Relaxed structures from a DFT study of SiC (P63mc); 4H polytype, in uniaxial strain normal to (0001)

They can include metastable forms, forms that only their symmetry keeps from distorting, and reference structures, such as a clean host or a free molecule. Many lattices were held, and may come from another functional.

The crystal (SiC), relaxed in r2SCAN with its uniaxial tensile strain held at 1.2% and no other strain:
{"group": "P6_3mc", "cell": {"a": 3.076, "c": 10.194}, "sites": [["C", "2a", 0, 0, 0.1871], ["C", "2b", "1/3", "2/3", 0.4377], ["Si", "2a", 0, 0, 0.0001], ["Si", "2b", "1/3", "2/3", 0.2501]]}

The crystal (SiC), relaxed in r2SCAN with its uniaxial tensile strain held at 3% and no other strain:
{"group": "P6_3mc", "cell": {"a": 3.076, "c": 10.376}, "sites": [["C", "2a", 0, 0, 0.1868], ["C", "2b", "1/3", "2/3", 0.4374], ["Si", "2a", 0, 0, 0.0004], ["Si", "2b", "1/3", "2/3", 0.2503]]}

The crystal (SiC), relaxed in r2SCAN with its uniaxial tensile strain held at 6% and no other strain:
{"group": "P6_3mc", "cell": {"a": 3.076, "c": 10.678}, "sites": [["C", "2a", 0, 0, 0.1867], ["C", "2b", "1/3", "2/3", 0.4373], ["Si", "2a", 0, 0, 0.0006], ["Si", "2b", "1/3", "2/3", 0.2504]]}

The crystal (SiC), relaxed in r2SCAN with its uniaxial tensile strain held at 9% and no other strain:
{"group": "P6_3mc", "cell": {"a": 3.076, "c": 10.98}, "sites": [["C", "2a", 0, 0, 0.1871], ["C", "2b", "1/3", "2/3", 0.4377], ["Si", "2a", 0, 0, 0.0002], ["Si", "2b", "1/3", "2/3", 0.25]]}

The crystal (SiC), relaxed in r2SCAN with its uniaxial tensile strain held at 12% and no other strain:
{"group": "P6_3mc", "cell": {"a": 3.076, "c": 11.282}, "sites": [["C", "2a", 0, 0, 0.188], ["C", "2b", "1/3", "2/3", 0.4386], ["Si", "2a", 0, 0, 0.4993], ["Si", "2b", "1/3", "2/3", 0.249]]}

The crystal (SiC), relaxed in r2SCAN with its uniaxial tensile strain held at 18% and no other strain:
{"group": "P6_3mc", "cell": {"a": 3.076, "c": 11.887}, "sites": [["C", "2a", 0, 0, 0.1921], ["C", "2b", "1/3", "2/3", 0.4429], ["Si", "2a", 0, 0, 0.4953], ["Si", "2b", "1/3", "2/3", 0.2448]]}

The crystal (SiC), relaxed in r2SCAN with its uniaxial tensile strain held at 16.5% and no other strain:
{"group": "P6_3mc", "cell": {"a": 3.076, "c": 11.736}, "sites": [["C", "2a", 0, 0, 0.1908], ["C", "2b", "1/3", "2/3", 0.4416], ["Si", "2a", 0, 0, 0.4966], ["Si", "2b", "1/3", "2/3", 0.2461]]}

The crystal (SiC), relaxed in r2SCAN with its uniaxial tensile strain held at 15% and no other strain:
{"group": "P6_3mc", "cell": {"a": 3.076, "c": 11.584}, "sites": [["C", "2a", 0, 0, 0.1898], ["C", "2b", "1/3", "2/3", 0.4404], ["Si", "2a", 0, 0, 0.4976], ["Si", "2b", "1/3", "2/3", 0.2472]]}

The crystal (SiC), relaxed in PBEsol with its uniaxial tensile strain held at 1.2% and no other strain:
{"group": "P6_3mc", "cell": {"a": 3.08, "c": 10.203}, "sites": [["C", "2a", 0, 0, 0.187], ["C", "2b", "1/3", "2/3", 0.4376], ["Si", "2a", 0, 0, 0.0002], ["Si", "2b", "1/3", "2/3", 0.2502]]}

The crystal (SiC), relaxed in PBEsol with its uniaxial tensile strain held at 3% and no other strain:
{"group": "P6_3mc", "cell": {"a": 3.08, "c": 10.384}, "sites": [["C", "2a", 0, 0, 0.1867], ["C", "2b", "1/3", "2/3", 0.4373], ["Si", "2a", 0, 0, 0.0005], ["Si", "2b", "1/3", "2/3", 0.2505]]}

The crystal (SiC), relaxed in PBEsol with its uniaxial tensile strain held at 6% and no other strain:
{"group": "P6_3mc", "cell": {"a": 3.08, "c": 10.687}, "sites": [["C", "2a", 0, 0, 0.1865], ["C", "2b", "1/3", "2/3", 0.437], ["Si", "2a", 0, 0, 0.0008], ["Si", "2b", "1/3", "2/3", 0.2506]]}

The crystal (SiC), relaxed in PBEsol with its uniaxial tensile strain held at 9% and no other strain:
{"group": "P6_3mc", "cell": {"a": 3.08, "c": 10.989}, "sites": [["C", "2a", 0, 0, 0.1868], ["C", "2b", "1/3", "2/3", 0.4373], ["Si", "2a", 0, 0, 0.0006], ["Si", "2b", "1/3", "2/3", 0.2504]]}

The crystal (SiC), relaxed in PBEsol with its uniaxial tensile strain held at 12% and no other strain:
{"group": "P6_3mc", "cell": {"a": 3.08, "c": 11.291}, "sites": [["C", "2a", 0, 0, 0.1875], ["C", "2b", "1/3", "2/3", 0.438], ["Si", "2a", 0, 0, 0.4999], ["Si", "2b", "1/3", "2/3", 0.2496]]}

The crystal (SiC), relaxed in PBEsol with its uniaxial tensile strain held at 18% and no other strain:
{"group": "P6_3mc", "cell": {"a": 3.08, "c": 11.896}, "sites": [["C", "2a", 0, 0, 0.1909], ["C", "2b", "1/3", "2/3", 0.4417], ["Si", "2a", 0, 0, 0.4965], ["Si", "2b", "1/3", "2/3", 0.2459]]}

The crystal (SiC), relaxed in PBEsol with its uniaxial tensile strain held at 15% and no other strain:
{"group": "P6_3mc", "cell": {"a": 3.08, "c": 11.594}, "sites": [["C", "2a", 0, 0, 0.1889], ["C", "2b", "1/3", "2/3", 0.4396], ["Si", "2a", 0, 0, 0.4985], ["Si", "2b", "1/3", "2/3", 0.248]]}

The crystal (SiC), relaxed in RPBE with its uniaxial tensile strain held at 1.2% and no other strain:
{"group": "P6_3mc", "cell": {"a": 3.107, "c": 10.295}, "sites": [["C", "2a", 0, 0, 0.1871], ["C", "2b", "1/3", "2/3", 0.4377], ["Si", "2a", 0, 0, 0.0001], ["Si", "2b", "1/3", "2/3", 0.2501]]}

The crystal (SiC), relaxed in RPBE with its uniaxial tensile strain held at 3% and no other strain:
{"group": "P6_3mc", "cell": {"a": 3.107, "c": 10.478}, "sites": [["C", "2a", 0, 0, 0.1868], ["C", "2b", "1/3", "2/3", 0.4374], ["Si", "2a", 0, 0, 0.0004], ["Si", "2b", "1/3", "2/3", 0.2503]]}

The crystal (SiC), relaxed in RPBE with its uniaxial tensile strain held at 6% and no other strain:
{"group": "P6_3mc", "cell": {"a": 3.107, "c": 10.783}, "sites": [["C", "2a", 0, 0, 0.1867], ["C", "2b", "1/3", "2/3", 0.4373], ["Si", "2a", 0, 0, 0.0006], ["Si", "2b", "1/3", "2/3", 0.2504]]}

The crystal (SiC), relaxed in RPBE with its uniaxial tensile strain held at 9% and no other strain:
{"group": "P6_3mc", "cell": {"a": 3.107, "c": 11.088}, "sites": [["C", "2a", 0, 0, 0.1871], ["C", "2b", "1/3", "2/3", 0.4376], ["Si", "2a", 0, 0, 0.0002], ["Si", "2b", "1/3", "2/3", 0.25]]}

The crystal (SiC), relaxed in RPBE with its uniaxial tensile strain held at 12% and no other strain:
{"group": "P6_3mc", "cell": {"a": 3.107, "c": 11.393}, "sites": [["C", "2a", 0, 0, 0.188], ["C", "2b", "1/3", "2/3", 0.4386], ["Si", "2a", 0, 0, 0.4994], ["Si", "2b", "1/3", "2/3", 0.249]]}

The crystal (SiC), relaxed in RPBE with its uniaxial tensile strain held at 18% and no other strain:
{"group": "P6_3mc", "cell": {"a": 3.107, "c": 12.004}, "sites": [["C", "2a", 0, 0, 0.1923], ["C", "2b", "1/3", "2/3", 0.4431], ["Si", "2a", 0, 0, 0.4951], ["Si", "2b", "1/3", "2/3", 0.2446]]}

The crystal (SiC), relaxed in RPBE with its uniaxial tensile strain held at 16.5% and no other strain:
{"group": "P6_3mc", "cell": {"a": 3.107, "c": 11.851}, "sites": [["C", "2a", 0, 0, 0.1908], ["C", "2b", "1/3", "2/3", 0.4415], ["Si", "2a", 0, 0, 0.4966], ["Si", "2b", "1/3", "2/3", 0.2461]]}

The crystal (SiC), relaxed in RPBE with its uniaxial tensile strain held at 15% and no other strain:
{"group": "P6_3mc", "cell": {"a": 3.107, "c": 11.698}, "sites": [["C", "2a", 0, 0, 0.1898], ["C", "2b", "1/3", "2/3", 0.4403], ["Si", "2a", 0, 0, 0.4976], ["Si", "2b", "1/3", "2/3", 0.2473]]}
